Relaxed structures: Fm-3m NaCl(100) on Fd-3m CoAl2O4(100)

2 cells of NaCl(100) on 1 of CoAl2O4(100), with [010] along [011]; the film is strained by +2.8% and +2.8% in the plane and −0.9% along its normal. The learned potential PET-MAD placed the film on the substrate, for up to three pairs of terminations. DFT then relaxed up to 6 Å on each side of the interface, with the rest of the substrate held and the rest of the film rigid, and the same atoms of each slab alone.

The strained slab of Fm-3m NaCl(100) alone (14 Cl and 14 Na atoms), relaxed in r2SCAN+rVV10:
28
Lattice="5.7049 0 0 0 5.7049 0 0 0 30.24" pbc="T T F"
Cl 2.653 0.934 6.818
Cl 5.504 3.784 6.817
Na 5.506 0.933 6.927
Na 2.648 3.792 6.909
Na 2.656 0.934 9.592
Cl 5.504 0.932 9.628
Cl 2.651 3.786 9.625
Na 5.507 3.784 9.59
Cl 2.65 0.935 12.369
Na 5.502 0.935 12.369
Na 2.65 3.787 12.369
Cl 5.502 3.787 12.369
Na 2.65 0.935 15.119
Cl 5.502 0.935 15.119
Cl 2.65 3.787 15.119
Na 5.502 3.787 15.119
Cl 2.65 0.935 17.87
Na 5.502 0.935 17.87
Na 2.65 3.787 17.87
Cl 5.502 3.787 17.87
Na 2.664 0.942 20.641
Cl 5.503 0.934 20.61
Cl 2.651 3.786 20.61
Na 5.516 3.794 20.641
Na 5.508 0.936 23.322
Na 2.655 3.789 23.322
Cl 2.654 0.934 23.423
Cl 5.506 3.786 23.423

The interface (18 Al, 14 Cl, 9 Co, 14 Na and 36 O atoms), relaxed in r2SCAN+rVV10:
91
Lattice="5.7049 0 0 0 5.7049 0 0 0 50.4" pbc="T T F"
O 1.255 5.503 6.562
O 4.094 4.053 7.081
Al 5.629 4.783 7.229
Co 2.711 5.496 7.721
O 5.605 1.723 8.737
Al 4.186 2.963 8.776
O 2.789 1.593 8.89
O 0.092 4.169 8.904
Al 1.334 2.791 9.127
O 2.704 4.104 9.14
Co 5.703 0.186 9.946
O 4.093 2.849 10.796
Al 2.878 1.41 10.935
O 1.567 2.779 10.935
Al 2.834 4.267 10.973
O 1.576 0.01 11.068
O 4.118 0 11.055
Co 5.631 2.852 11.978
O 2.852 1.263 12.855
O 2.852 4.442 12.855
Al 1.426 0 12.971
Al 4.279 0 12.971
O 0 1.263 13.087
O 0 4.442 13.087
Co 2.852 2.852 13.98
O 1.263 0 14.873
O 4.442 0 14.873
Al 0 1.426 14.988
Al 0 4.279 14.988
O 1.263 2.852 15.104
O 4.442 2.852 15.104
Co 2.852 0 15.997
O 0 1.59 16.889
O 0 4.115 16.889
Al 1.426 2.852 17.005
Al 4.279 2.852 17.005
O 2.852 1.59 17.121
O 2.852 4.115 17.121
Co 0 0 18.013
O 1.59 2.852 18.906
O 4.115 2.852 18.906
Al 2.852 1.426 19.022
Al 2.852 4.279 19.022
O 1.59 0 19.138
O 4.115 0 19.138
Co 0.004 2.884 20.011
O 2.847 1.278 20.935
O 2.848 4.428 20.944
Al 4.263 0.017 21.036
Al 1.44 5.69 21.049
O 0.019 1.263 21.083
O 5.678 4.465 21.142
Co 2.783 2.847 22.141
O 4.46 0.066 22.907
Al 0.054 1.475 22.903
O 1.245 0.021 23.021
Al 5.652 4.308 23.027
O 1.123 2.927 23.086
O 4.456 2.769 23.301
Co 2.91 0.088 24.254
Al 3.751 2.88 24.997
O 2.548 1.696 25.151
O 4.053 4.543 25.164
Cl 4.87 2.133 26.963
Na 1.827 1.893 27.248
Na 4.633 5.03 27.247
Cl 1.71 4.816 27.384
Cl 1.807 2.05 30.024
Na 4.66 2.112 30.028
Na 1.772 4.903 30.039
Cl 4.62 4.957 30.025
Na 1.784 2.08 32.789
Cl 4.637 2.08 32.789
Cl 1.784 4.932 32.789
Na 4.637 4.932 32.789
Cl 1.784 2.08 35.539
Na 4.637 2.08 35.539
Na 1.784 4.932 35.539
Cl 4.637 4.932 35.539
Na 1.784 2.08 38.29
Cl 4.637 2.08 38.29
Cl 1.784 4.932 38.29
Na 4.637 4.932 38.29
Cl 1.786 2.079 41.031
Cl 4.638 4.932 41.031
Na 4.651 2.087 41.061
Na 1.799 4.939 41.061
Na 1.79 2.082 43.743
Na 4.642 4.934 43.743
Cl 4.641 2.079 43.843
Cl 1.789 4.932 43.843
